Relaxed structures from a DFT study of the Σ11 (332)[1-10] symmetric tilt grain boundary in L12 Al3Sc

They can include metastable forms and reference structures, such as a clean host or a free molecule. Learned potentials proposed many of the starting structures, and made any amorphous part.

One form of the boundary (78 Al and 26 Sc atoms), relaxed in r2SCAN:
104
Lattice="5.7793 0 0 0 13.5538 0 0 0 23.3535" pbc="T T T"
Al 0.002 8.339 0.22
Al 2.888 8.339 0.22
Sc 1.445 10.741 0.832
Al 4.335 10.762 0.812
Al 2.89 13.235 1.173
Al 5.779 13.235 1.173
Al 1.445 2.231 1.527
Sc 4.335 2.246 1.581
Al 0.009 4.709 1.891
Al 2.88 4.709 1.891
Sc 1.445 7.135 2.277
Al 4.335 7.16 2.388
Al 2.913 9.423 3.216
Al 5.756 9.423 3.216
Sc 4.335 11.96 3.447
Al 1.445 12.04 3.468
Al 0.097 0.913 3.567
Al 2.793 0.913 3.567
Sc 1.445 3.584 4.125
Al 4.335 3.855 4.085
Al 0.023 6.126 4.492
Al 2.867 6.126 4.492
Sc 4.335 1.598 5.71
Al 1.445 1.447 5.787
Al 4.335 10.115 5.889
Al 2.903 12.675 5.871
Al 5.766 12.675 5.871
Sc 1.445 10.2 5.977
Al 0.028 7.742 6.601
Al 2.861 7.742 6.601
Sc 4.335 5.163 6.85
Al 1.445 5.204 6.914
Al 0.027 2.793 7.71
Al 2.862 2.793 7.71
Al 4.335 0.278 8.141
Sc 1.445 0.254 8.165
Al 2.891 11.354 8.372
Al 5.778 11.354 8.372
Al 1.445 8.942 8.742
Sc 4.335 8.923 8.766
Al 0.007 6.449 9.15
Al 2.883 6.449 9.15
Sc 1.445 4.011 9.806
Al 4.335 4.027 9.763
Al 2.892 1.554 10.301
Al 5.777 1.554 10.301
Al 1.445 12.578 10.675
Sc 4.335 12.607 10.655
Al 0.001 10.121 10.994
Al 2.889 10.121 10.994
Al 4.335 7.647 11.348
Sc 1.445 7.647 11.378
Al 2.892 5.215 11.897
Al 5.777 5.215 11.897
Al 1.445 2.792 12.489
Sc 4.335 2.813 12.509
Al 0.001 0.319 12.85
Al 2.889 0.319 12.85
Al 4.335 11.323 13.204
Sc 1.445 11.308 13.257
Al 2.899 8.844 13.567
Al 5.77 8.844 13.567
Sc 4.335 6.419 13.953
Al 1.445 6.394 14.065
Al 0.023 4.131 14.893
Al 2.866 4.131 14.893
Al 4.335 1.514 15.144
Sc 1.445 1.594 15.124
Al 2.986 12.64 15.244
Al 5.683 12.64 15.244
Al 1.445 9.699 15.762
Sc 4.335 9.969 15.802
Al 2.912 7.428 16.169
Al 5.757 7.428 16.169
Sc 1.445 11.955 17.387
Al 0.013 0.878 17.548
Al 2.877 0.878 17.548
Al 4.335 12.106 17.464
Al 1.445 3.439 17.566
Sc 4.335 3.354 17.654
Al 2.918 5.812 18.278
Al 5.751 5.812 18.278
Sc 1.445 8.391 18.526
Al 4.335 8.349 18.591
Al 2.917 10.761 19.387
Al 5.752 10.761 19.387
Al 1.445 13.276 19.818
Sc 4.335 13.299 19.842
Al 0.002 2.2 20.049
Al 2.888 2.2 20.049
Sc 1.445 4.631 20.443
Al 4.335 4.612 20.419
Al 2.896 7.105 20.827
Al 5.773 7.105 20.827
Al 1.445 9.526 21.44
Sc 4.335 9.543 21.482
Al 0.003 12 21.977
Al 2.887 12 21.977
Sc 1.445 0.946 22.332
Al 4.335 0.976 22.351
Al 2.891 3.433 22.671
Al 5.778 3.433 22.671
Al 1.445 5.907 23.025
Sc 4.335 5.907 23.055

One form of the boundary (78 Al and 26 Sc atoms), relaxed in r2SCAN:
104
Lattice="5.7793 0 0 0 13.5538 0 0 0 23.2737" pbc="T T T"
Sc 0 10.161 0.374
Al 2.89 10.192 0.367
Al 1.437 12.673 0.665
Al 4.343 12.673 0.665
Al 0 1.632 0.942
Sc 2.89 1.647 0.947
Al 1.428 4.096 1.427
Al 4.351 4.096 1.427
Sc 0 6.521 2.167
Al 2.89 6.507 2.153
Al 1.454 8.985 2.604
Al 4.325 8.985 2.604
Al 0 11.435 2.937
Sc 2.89 11.464 2.946
Al 1.433 0.364 3.126
Al 4.347 0.364 3.126
Sc 0 2.882 3.482
Al 2.89 2.928 3.528
Al 1.525 5.203 4.338
Al 4.255 5.203 4.338
Sc 2.89 7.804 4.849
Al 0 8.034 4.826
Al 1.466 10.319 5.32
Al 4.313 10.319 5.32
Sc 0 12.786 5.44
Al 2.89 12.805 5.437
Al 1.496 1.652 5.457
Al 4.284 1.652 5.457
Sc 0 5.891 6.705
Al 2.89 5.723 6.761
Al 1.406 3.485 7.296
Al 4.373 3.485 7.296
Al 0 1.097 7.65
Sc 2.89 0.962 7.721
Sc 0 9.419 7.835
Al 1.519 11.932 7.804
Al 4.26 11.932 7.804
Al 2.89 9.466 7.973
Al 1.46 7.087 8.805
Al 4.319 7.087 8.805
Sc 2.89 4.648 9.437
Al 0 4.664 9.411
Al 1.434 2.189 9.831
Al 4.345 2.189 9.831
Sc 0 13.19 10.049
Al 2.89 13.162 10.107
Al 1.441 10.66 10.321
Al 4.339 10.66 10.321
Al 0 8.263 10.92
Sc 2.89 8.242 10.983
Al 1.434 5.848 11.577
Al 4.345 5.848 11.577
Sc 0 3.393 12.011
Al 2.89 3.362 12.004
Al 1.437 0.881 12.302
Al 4.343 0.881 12.302
Al 0 11.922 12.579
Sc 2.89 11.906 12.584
Al 1.428 9.458 13.064
Al 4.351 9.458 13.064
Sc 0 7.033 13.804
Al 2.89 7.046 13.79
Al 1.454 4.569 14.241
Al 4.325 4.569 14.241
Al 0 2.119 14.574
Sc 2.89 2.09 14.582
Al 1.433 13.189 14.763
Al 4.347 13.189 14.763
Sc 0 10.672 15.119
Al 2.89 10.626 15.165
Al 1.525 8.35 15.975
Al 4.255 8.35 15.975
Al 0 5.52 16.463
Sc 2.89 5.75 16.486
Al 1.466 3.235 16.957
Al 4.313 3.235 16.957
Al 2.89 0.749 17.074
Sc 0 0.768 17.077
Al 1.496 11.902 17.094
Al 4.284 11.902 17.094
Sc 0 7.663 18.342
Al 2.89 7.831 18.398
Al 1.406 10.069 18.933
Al 4.373 10.069 18.933
Al 0 12.457 19.287
Al 1.519 1.622 19.441
Al 4.26 1.622 19.441
Sc 2.89 12.592 19.358
Sc 0 4.135 19.472
Al 2.89 4.087 19.61
Al 1.46 6.466 20.442
Al 4.319 6.466 20.442
Al 0 8.89 21.048
Sc 2.89 8.906 21.074
Al 1.434 11.365 21.468
Al 4.345 11.365 21.468
Sc 0 0.364 21.686
Al 2.89 0.392 21.744
Al 1.441 2.894 21.958
Al 4.339 2.894 21.958
Al 0 5.291 22.557
Sc 2.89 5.312 22.62
Al 1.434 7.705 23.214
Al 4.345 7.705 23.214

One form of the boundary (162 Al and 54 Sc atoms), relaxed in r2SCAN:
216
Lattice="11.5587 0 0 5.7793 13.5538 0 0 0 24.0191" pbc="T T T"
Sc 1.444 0.9 0.284
Al 4.336 0.895 0.298
Sc 7.224 0.901 0.289
Al 10.112 0.898 0.325
Al 2.884 3.384 0.618
Al 5.788 3.383 0.616
Al 8.669 3.378 0.636
Al 11.555 3.38 0.637
Sc 4.333 5.857 0.991
Al 7.225 5.853 0.959
Sc 10.115 5.864 0.986
Al 13.003 5.861 0.961
Al 5.776 8.318 1.466
Al 8.672 8.316 1.463
Al 11.554 8.32 1.46
Al 14.454 8.322 1.463
Sc 7.225 10.772 1.985
Al 10.114 10.803 1.996
Sc 13.003 10.775 1.969
Al 15.893 10.812 2.001
Al 5.78 13.21 2.53
Al 8.664 13.214 2.524
Al 11.566 13.215 2.527
Al 14.445 13.21 2.532
Sc 4.334 2.155 2.849
Al 1.447 2.164 2.863
Al 7.221 2.167 2.863
Sc 10.114 2.157 2.932
Al 2.88 4.625 3.201
Al 5.79 4.624 3.2
Al 8.674 4.64 3.204
Al 11.553 4.641 3.206
Al 4.334 7.039 3.618
Sc 7.219 7.054 3.581
Al 10.115 7.053 3.617
Sc 13.009 7.056 3.58
Al 8.654 9.539 4.061
Al 11.575 9.542 4.058
Al 5.787 9.551 4.069
Al 14.44 9.553 4.067
Al 7.242 11.947 4.871
Sc 10.113 11.885 4.859
Sc 15.894 11.935 4.922
Al 12.985 11.95 4.868
Al 8.538 0.879 5.009
Al 11.69 0.879 5.01
Al 2.898 0.934 5.055
Al 5.771 0.935 5.054
Sc 7.246 3.511 5.423
Sc 12.981 3.509 5.423
Al 4.335 3.606 5.384
Al 10.114 3.728 5.425
Al 2.884 5.911 5.919
Al 5.785 5.912 5.921
Al 11.576 5.95 5.926
Al 8.652 5.95 5.928
Al 7.218 8.261 6.026
Al 13.01 8.262 6.024
Sc 4.334 8.355 6.114
Sc 10.115 8.391 6.124
Sc 10.113 1.618 7.185
Al 1.454 1.532 7.297
Al 7.214 1.533 7.294
Al 4.335 1.796 7.296
Al 5.808 12.749 7.381
Al 14.421 12.75 7.379
Al 8.687 12.827 7.357
Al 11.537 12.83 7.356
Sc 7.23 10.29 7.839
Sc 12.996 10.291 7.833
Al 15.894 10.505 7.846
Al 10.112 10.578 7.82
Al 5.87 7.621 8.301
Al 8.564 7.636 8.3
Al 11.663 7.637 8.301
Al 14.358 7.622 8.302
Sc 4.334 5.092 8.403
Al 7.222 5.132 8.429
Sc 10.114 5.135 8.415
Al 13.005 5.13 8.429
Al 2.852 2.759 9.283
Al 5.817 2.76 9.282
Al 8.668 2.792 9.262
Al 11.56 2.791 9.262
Sc 1.419 0.306 9.74
Al 4.333 0.315 9.652
Sc 7.249 0.308 9.731
Al 10.114 0.293 9.679
Al 5.783 11.428 10.06
Al 8.666 11.45 10.06
Al 11.56 11.45 10.054
Al 14.444 11.427 10.054
Sc 10.112 8.976 10.34
Sc 4.337 8.954 10.364
Al 7.225 8.951 10.41
Al 13.003 8.952 10.406
Al 2.887 6.442 10.775
Al 5.781 6.441 10.775
Al 8.667 6.451 10.778
Al 11.562 6.452 10.778
Al 4.334 4.033 11.31
Sc 7.227 4.017 11.344
Sc 13.001 4.014 11.346
Al 10.114 4.053 11.325
Al 2.895 1.558 11.848
Al 5.773 1.558 11.847
Al 8.678 1.568 11.856
Al 11.551 1.568 11.857
Al 7.226 12.656 12.334
Sc 10.114 12.653 12.298
Al 13.002 12.658 12.308
Sc 15.894 12.654 12.294
Al 5.783 10.174 12.647
Al 8.669 10.176 12.645
Al 11.55 10.171 12.625
Al 14.454 10.17 12.627
Al 4.335 7.693 12.971
Sc 7.223 7.69 12.996
Al 10.113 7.701 12.968
Sc 13.005 7.697 13.001
Al 2.884 5.231 13.473
Al 5.784 5.233 13.47
Al 8.666 5.237 13.472
Al 11.562 5.235 13.475
Al 1.445 2.741 14.011
Sc 4.335 2.779 13.979
Al 7.224 2.751 14.005
Sc 10.113 2.782 13.995
Al 2.893 0.343 14.541
Al 5.772 0.339 14.536
Al 8.674 0.34 14.534
Al 11.558 0.344 14.539
Sc 7.224 11.397 14.942
Al 10.117 11.387 14.873
Sc 13.004 11.399 14.859
Al 15.891 11.39 14.872
Al 5.785 8.912 15.215
Al 8.664 8.914 15.214
Al 11.548 8.93 15.209
Al 14.458 8.929 15.211
Sc 4.329 6.497 15.59
Al 7.223 6.501 15.626
Sc 10.119 6.5 15.59
Al 13.004 6.515 15.628
Al 2.898 4.001 16.076
Al 5.763 4.012 16.068
Al 8.684 4.014 16.07
Al 11.551 4.003 16.079
Sc 1.444 1.618 16.931
Al 4.353 1.603 16.878
Al 10.096 1.607 16.881
Sc 7.225 1.669 16.868
Al 5.648 12.675 17.019
Al 8.8 12.675 17.018
Al 11.567 12.619 17.064
Al 14.44 12.62 17.065
Al 7.224 9.826 17.435
Al 13.003 9.948 17.394
Sc 4.357 10.044 17.432
Sc 10.092 10.043 17.432
Al 5.762 7.604 17.936
Al 8.686 7.603 17.938
Al 11.553 7.641 17.931
Al 14.454 7.642 17.929
Al 4.328 5.292 18.034
Al 10.12 5.293 18.035
Sc 7.223 5.163 18.133
Sc 13.004 5.198 18.123
Sc 7.225 11.935 19.194
Al 13.004 11.758 19.305
Al 10.124 12.02 19.304
Al 15.884 12.022 19.307
Al 5.801 0.724 19.366
Al 8.651 0.726 19.366
Al 2.917 0.804 19.388
Al 11.53 0.805 19.39
Al 7.226 2.976 19.829
Sc 4.342 3.262 19.842
Sc 10.108 3.264 19.849
Al 1.444 3.049 19.856
Al 2.98 5.931 20.312
Al 5.675 5.917 20.31
Al 8.774 5.918 20.31
Al 11.468 5.932 20.311
Al 4.333 8.424 20.438
Sc 7.224 8.419 20.425
Al 10.116 8.422 20.438
Sc 13.004 8.462 20.413
Al 5.778 10.763 21.272
Al 8.67 10.762 21.271
Al 11.521 10.794 21.292
Al 14.486 10.795 21.293
Sc 10.089 13.246 21.741
Al 13.005 13.239 21.661
Sc 15.919 13.247 21.749
Al 7.224 13.261 21.688
Al 2.894 2.126 22.064
Al 5.778 2.104 22.063
Al 8.672 2.104 22.07
Al 11.555 2.126 22.069
Sc 7.226 4.578 22.35
Al 4.335 4.602 22.416
Al 10.113 4.603 22.42
Sc 13.001 4.6 22.373
Al 5.776 7.102 22.788
Al 8.671 7.103 22.787
Al 11.557 7.113 22.785
Al 14.451 7.112 22.785
Al 7.224 9.5 23.334
Al 13.004 9.52 23.32
Sc 4.337 9.54 23.356
Sc 10.111 9.537 23.354
Al 5.787 11.986 23.867
Al 8.66 11.986 23.866
Al 11.565 11.996 23.857
Al 14.443 11.996 23.857

One form of the boundary (90 Al and 30 Sc atoms), relaxed in r2SCAN:
120
Lattice="5.7793 0 0 0 13.5538 0 0 0 26.8261" pbc="T T T"
Al 1.445 7.761 0.247
Sc 4.335 7.757 0.271
Al 0 10.18 0.758
Al 2.89 10.18 0.758
Sc 1.445 12.642 1.204
Al 4.335 12.66 1.209
Al 2.892 1.592 1.618
Al 5.777 1.592 1.618
Al 1.445 4.081 1.99
Sc 4.335 4.092 2.006
Al 0 6.539 2.451
Al 2.89 6.539 2.451
Sc 1.445 8.944 2.963
Al 4.335 8.938 2.99
Al 2.89 11.396 3.371
Al 5.779 11.396 3.371
Al 1.445 0.392 3.767
Sc 4.335 0.392 3.832
Al 0.006 2.878 4.177
Al 2.883 2.878 4.177
Sc 1.445 5.323 4.548
Al 4.335 5.354 4.658
Al 2.907 7.632 5.384
Al 5.762 7.632 5.384
Sc 4.335 10.13 5.642
Al 1.445 10.178 5.656
Al 0.103 12.602 5.783
Al 2.787 12.602 5.783
Sc 1.445 1.719 6.385
Al 4.335 1.991 6.35
Al 0.02 4.26 6.751
Al 2.869 4.26 6.751
Sc 4.335 13.266 7.921
Al 1.445 13.116 8.001
Al 4.335 8.24 8.101
Al 2.9 10.794 8.077
Al 5.769 10.794 8.077
Sc 1.445 8.312 8.185
Al 0.03 5.871 8.86
Al 2.86 5.871 8.86
Sc 4.335 3.307 9.13
Al 1.445 3.352 9.159
Al 0.028 0.922 9.91
Al 2.861 0.922 9.91
Al 4.335 11.949 10.34
Sc 1.445 11.924 10.364
Al 2.894 9.469 10.579
Al 5.775 9.469 10.579
Sc 4.335 7.049 11.01
Al 1.445 7.07 10.998
Al 0.008 4.601 11.431
Al 2.882 4.601 11.431
Sc 1.445 2.159 12.012
Al 4.335 2.176 11.978
Al 0 13.22 12.47
Al 2.89 13.22 12.47
Sc 4.335 10.716 12.846
Al 1.445 10.692 12.856
Al 0 8.24 13.221
Al 2.89 8.24 13.221
Sc 1.445 5.797 13.684
Al 4.335 5.793 13.66
Al 0 3.374 14.171
Al 2.89 3.374 14.171
Al 1.445 0.894 14.622
Sc 4.335 0.912 14.617
Al 0.002 11.961 15.031
Al 2.888 11.961 15.031
Sc 1.445 9.461 15.419
Al 4.335 9.473 15.403
Al 0 7.014 15.865
Al 2.89 7.014 15.865
Al 1.445 4.615 16.403
Sc 4.335 4.61 16.376
Al 0.001 2.158 16.784
Al 2.889 2.158 16.784
Sc 1.445 13.162 17.245
Al 4.335 13.161 17.18
Al 2.896 10.676 17.59
Al 5.773 10.676 17.59
Sc 4.335 8.23 17.962
Al 1.445 8.2 18.071
Al 0.017 5.922 18.797
Al 2.872 5.922 18.797
Sc 1.445 3.424 19.055
Al 4.335 3.376 19.069
Al 2.993 0.952 19.196
Al 5.676 0.952 19.196
Al 1.445 11.563 19.763
Sc 4.335 11.835 19.798
Al 2.91 9.293 20.165
Al 5.759 9.293 20.165
Sc 1.445 0.287 21.334
Al 4.335 0.438 21.414
Al 0.01 2.76 21.49
Al 2.879 2.76 21.49
Al 1.445 5.314 21.514
Sc 4.335 5.241 21.598
Al 2.919 7.683 22.273
Al 5.75 7.683 22.273
Sc 1.445 10.247 22.543
Al 4.335 10.202 22.572
Al 2.918 12.631 23.323
Al 5.751 12.631 23.323
Al 1.445 1.605 23.753
Sc 4.335 1.63 23.777
Al 0.005 4.085 23.992
Al 2.885 4.085 23.992
Sc 1.445 6.505 24.423
Al 4.335 6.483 24.411
Al 2.898 8.952 24.844
Al 5.771 8.952 24.844
Al 1.445 11.378 25.391
Sc 4.335 11.395 25.426
Al 0 0.333 25.883
Al 2.89 0.333 25.883
Sc 1.445 2.838 26.259
Al 4.335 2.862 26.269
Al 0 5.314 26.634
Al 2.89 5.314 26.634

The cleaved cell (78 Al and 26 Sc atoms), relaxed in r2SCAN:
104
Lattice="5.7793 0 0 0 13.5538 0 0 0 36.2737" pbc="T T F"
Al 2.89 5.608 6.937
Sc 0.001 5.82 7.001
Al 1.399 3.326 7.382
Al 4.382 3.326 7.382
Al 0.001 0.913 7.706
Sc 2.89 0.895 7.892
Al 1.457 11.934 8.097
Al 4.324 11.934 8.097
Al 2.89 9.537 8.571
Sc 0.001 9.474 8.674
Al 1.48 7.053 9.079
Al 4.301 7.053 9.079
Al 0.001 4.571 9.612
Sc 2.89 4.592 9.727
Al 1.418 2.135 10.011
Al 4.363 2.135 10.011
Sc 0.001 13.209 10.446
Al 2.89 13.172 10.395
Al 1.464 10.73 10.787
Al 4.317 10.73 10.787
Al 0.001 8.237 11.312
Sc 2.89 8.248 11.34
Al 1.441 5.82 11.847
Al 4.34 5.82 11.847
Sc 0.001 3.377 12.268
Al 2.89 3.351 12.268
Al 1.441 0.911 12.615
Al 4.339 0.911 12.615
Al 0.001 11.964 12.987
Sc 2.89 11.961 12.97
Al 1.441 9.478 13.453
Al 4.34 9.478 13.453
Sc 0.001 7.027 14.061
Al 2.89 7.038 14.087
Al 1.452 4.581 14.514
Al 4.329 4.581 14.514
Sc 2.89 2.126 14.889
Al 0.001 2.152 14.877
Al 1.426 13.233 15.1
Al 4.355 13.233 15.1
Al 2.89 10.641 15.548
Sc 0.001 10.676 15.539
Al 1.521 8.316 16.254
Al 4.26 8.316 16.254
Al 0.001 5.557 16.718
Sc 2.89 5.759 16.783
Al 1.462 3.278 17.266
Al 4.319 3.278 17.266
Sc 0.001 0.837 17.414
Al 2.89 0.825 17.409
Al 1.511 12.007 17.425
Al 4.27 12.007 17.425
Sc 0.001 7.681 18.621
Al 2.89 7.839 18.682
Al 1.406 10.112 19.169
Al 4.375 10.112 19.169
Al 0.001 12.509 19.609
Sc 2.89 12.651 19.687
Al 1.518 1.672 19.789
Al 4.262 1.672 19.789
Sc 0.001 4.169 19.816
Al 2.89 4.123 19.951
Al 1.459 6.498 20.736
Al 4.321 6.498 20.736
Al 0.001 8.948 21.289
Sc 2.89 8.951 21.31
Al 1.436 11.407 21.76
Al 4.345 11.407 21.76
Sc 0.001 0.396 22.028
Al 2.89 0.438 22.093
Al 1.442 2.904 22.323
Al 4.339 2.904 22.323
Al 0.001 5.278 22.859
Sc 2.89 5.307 22.904
Al 1.435 7.725 23.425
Al 4.345 7.725 23.425
Sc 0.001 10.203 23.896
Al 2.89 10.205 23.9
Al 1.441 12.712 24.262
Al 4.34 12.712 24.262
Al 0.001 1.649 24.621
Sc 2.89 1.663 24.633
Al 1.453 4.109 25.09
Al 4.328 4.109 25.09
Sc 0.001 6.531 25.582
Al 2.89 6.509 25.602
Al 1.421 9.006 26.094
Al 4.359 9.006 26.094
Sc 2.89 11.475 26.439
Al 0.001 11.46 26.475
Al 1.472 0.395 26.839
Al 4.309 0.395 26.839
Sc 0.001 2.861 27.202
Al 2.89 2.927 27.451
Al 1.474 5.302 27.868
Al 4.307 5.302 27.868
Sc 2.89 7.779 28.178
Al 0.001 7.762 28.374
Al 1.436 10.195 28.778
Al 4.345 10.195 28.778
Sc 0.001 12.698 28.997
Al 2.89 12.712 29.2
Al 1.49 1.524 29.337
Al 4.291 1.524 29.337
